Relaxed crystal structures

NiCu2Sn4 (C2/m), relaxed in r2SCAN:
{"group": "C2/m", "cell": {"a": 12.37, "b": 4.141, "c": 5.373, "beta": 105.43}, "sites": [["Ni", "2a", 0, 0, 0], ["Cu", "4i", 0.2154, 0, 0.3484], ["Sn", "4i", 0.4383, 0, 0.6993], ["Sn", "4i", 0.1711, 0, 0.8228]]}

NiPd2Te4 (C2/m), relaxed in r2SCAN:
{"group": "I2/m", "cell": {"a": 6.965, "b": 4.114, "c": 10.869, "beta": 90.07}, "sites": [["Ni", "2a", 0, 0, 0], ["Pd", "4i", 0.9858, 0, 0.2584], ["Te", "4i", 0.3432, 0, 0.3748], ["Te", "4i", 0.3371, 0, 0.8894]]}

NiZr2Te4 (C2/m), relaxed in r2SCAN:
{"group": "I2/m", "cell": {"a": 6.855, "b": 3.971, "c": 13.023, "beta": 90.15}, "sites": [["Ni", "2a", 0, 0, 0], ["Zr", "4i", 0.9926, 0, 0.2502], ["Te", "4i", 0.3341, 0, 0.3871], ["Te", "4i", 0.3343, 0, 0.8892]]}

NiZr2Te4 (P-3m1), relaxed in r2SCAN:
{"group": "P-3m1", "cell": {"a": 8.102, "c": 6.542}, "sites": [["Ni", "2d", "1/3", "2/3", 0.3116], ["Zr", "1a", 0, 0, 0], ["Zr", "3e", 0.5, 0, 0], ["Te", "2d", "1/3", "2/3", 0.7251], ["Te", "6i", 0.1607, 0.8393, 0.2688]]}

NiZr2Te4 (C2/m), no spin, relaxed in r2SCAN:
{"group": "C2/m", "cell": {"a": 14.008, "b": 8.089, "c": 9.571, "beta": 136.93}, "sites": [["Ni", "4i", 0.2383, 0, 0.3155], ["Zr", "4g", 0, 0.2336, 0], ["Zr", "4i", 0.2569, 0, 0.0266], ["Te", "4i", 0.0442, 0, 0.2757], ["Te", "8j", 0.3012, 0.2642, 0.2675], ["Te", "4i", 0.5537, 0, 0.2706]]}

NiZr2Te4 (P-3m1), no spin, relaxed in r2SCAN:
{"group": "P-3m1", "cell": {"a": 8.26, "c": 7.06}, "sites": [["Ni", "2d", "1/3", "2/3", 0.1328], ["Zr", "1a", 0, 0, 0], ["Zr", "3e", 0.5, 0, 0], ["Te", "2d", "1/3", "2/3", 0.7564], ["Te", "6i", 0.1632, 0.8368, 0.2541]]}

NiZr2Te4 (C2/m), relaxed in r2SCAN:
{"group": "C2/m", "cell": {"a": 14.249, "b": 8.255, "c": 7.072, "beta": 89.66}, "sites": [["Ni", "4i", 0.0905, 0, 0.1165], ["Zr", "4g", 0, 0.2641, 0], ["Zr", "4i", 0.2604, 0, -0.0033], ["Te", "4i", 0.9186, 0, 0.2448], ["Te", "8j", 0.168, 0.2532, 0.254], ["Te", "4i", 0.4144, 0, 0.2557]]}

NiTi2Te4 (C2/m), relaxed in r2SCAN:
{"group": "C2/m", "cell": {"a": 13.492, "b": 7.902, "c": 7.012, "beta": 90.31}, "sites": [["Ni", "4i", 0.0788, 0, 0.1019], ["Ti", "4g", 0, 0.2738, 0], ["Ti", "4i", 0.2547, 0, -0.0028], ["Te", "4i", 0.9085, 0, 0.2577], ["Te", "8j", 0.1683, 0.2515, 0.2445], ["Te", "4i", 0.4167, 0, 0.2464]]}

NiZr2Te4 (P-1), relaxed in r2SCAN:
{"group": "P-1", "cell": {"a": 8.207, "b": 7.131, "c": 7.099, "alpha": 90.05, "beta": 90.04, "gamma": 90.36}, "sites": [["Ni", "2i", 0.1217, 0.0802, 0.1089], ["Zr", "2i", 0.1363, 0.7275, -0.0016], ["Zr", "2i", 0.3831, 0.2524, 0.9919], ["Te", "2i", 0.8705, 0.9143, 0.2534], ["Te", "2i", 0.3721, 0.9168, 0.252], ["Te", "2i", 0.1279, 0.4113, 0.2537], ["Te", "2i", 0.6201, 0.4194, 0.252]]}

NiZrTe2 (P3m1), relaxed in r2SCAN:
{"group": "P3m1", "cell": {"a": 4.165, "c": 7.163}, "sites": [["Zr", "1a", 0, 0, 0], ["Ni", "1c", "2/3", "1/3", 0.1377], ["Te", "1c", "2/3", "1/3", 0.7724], ["Te", "1b", "1/3", "2/3", 0.2818]]}

NiZr2Te4 (Pm), no spin, relaxed in r2SCAN:
{"group": "Pm", "cell": {"a": 14.262, "b": 8.225, "c": 7.084, "beta": 90.01}, "sites": [["Ni", "1a", 0.084, 0, 0.113], ["Ni", "1a", 0.9078, 0, 0.886], ["Ni", "2c", 0.3329, 0.2522, 0.112], ["Zr", "2c", -0.0046, 0.267, -0.0017], ["Zr", "1a", 0.2485, 0, 0.9718], ["Zr", "1b", 0.2391, 0.5, 0.9813], ["Zr", "2c", 0.5051, 0.252, 0.9918], ["Zr", "1a", 0.7391, 0, 0.0104], ["Zr", "1b", 0.749, 0.5, 0.001], ["Te", "1a", 0.9152, 0, 0.2477], ["Te", "1b", 0.9111, 0.5, 0.2538], ["Te", "2c", 0.1653, 0.2519, 0.2538], ["Te", "1a", 0.4159, 0, 0.2525], ["Te", "1b", 0.4166, 0.5, 0.2553], ["Te", "2c", 0.6633, 0.2534, 0.2508], ["Te", "1a", 0.0747, 0, 0.7458], ["Te", "1b", 0.0764, 0.5, 0.7393], ["Te", "2c", 0.3351, 0.2549, 0.7482], ["Te", "1a", 0.584, 0, 0.7491], ["Te", "1b", 0.5853, 0.5, 0.7507], ["Te", "2c", 0.8264, 0.2532, 0.7512]]}

NiTiTe2 (P3m1), relaxed in r2SCAN:
{"group": "P3m1", "cell": {"a": 4.001, "c": 7.128}, "sites": [["Ti", "1a", 0, 0, 0], ["Ni", "1c", "2/3", "1/3", 0.1305], ["Te", "1c", "2/3", "1/3", 0.7785], ["Te", "1b", "1/3", "2/3", 0.2811]]}

NiZr2Te4 (Pm), relaxed in r2SCAN:
{"group": "Pm", "cell": {"a": 28.444, "b": 4.114, "c": 7.058, "beta": 89.54}, "sites": [["Ni", "1b", 0.045, 0.5, 0.125], ["Ni", "1a", 0.1683, 0, 0.1005], ["Ni", "1b", 0.2945, 0.5, 0.0952], ["Ni", "1b", 0.9454, 0.5, 0.881], ["Zr", "1a", -0.0047, 0, -0.0004], ["Zr", "1b", 0.1246, 0.5, 0.9668], ["Zr", "1a", 0.253, 0, 0.953], ["Zr", "1b", 0.3828, 0.5, 0.9796], ["Zr", "1a", 0.5028, 0, 0.0013], ["Zr", "1b", 0.6229, 0.5, 0.0078], ["Zr", "1a", 0.7428, 0, 0.0086], ["Zr", "1b", 0.8623, 0.5, 0.0034], ["Te", "1b", 0.0351, 0.5, 0.7479], ["Te", "1a", 0.1667, 0, 0.7296], ["Te", "1b", 0.299, 0.5, 0.7283], ["Te", "1a", 0.4232, 0, 0.7401], ["Te", "1b", 0.5432, 0.5, 0.754], ["Te", "1a", 0.6638, 0, 0.7581], ["Te", "1b", 0.7842, 0.5, 0.7554], ["Te", "1a", 0.907, 0, 0.7364], ["Te", "1a", 0.0859, 0, 0.2622], ["Te", "1b", 0.2106, 0.5, 0.2428], ["Te", "1a", 0.3359, 0, 0.2392], ["Te", "1b", 0.4595, 0.5, 0.2448], ["Te", "1a", 0.5824, 0, 0.2552], ["Te", "1b", 0.7045, 0.5, 0.2576], ["Te", "1a", 0.8273, 0, 0.2542], ["Te", "1b", 0.9559, 0.5, 0.2493]]}
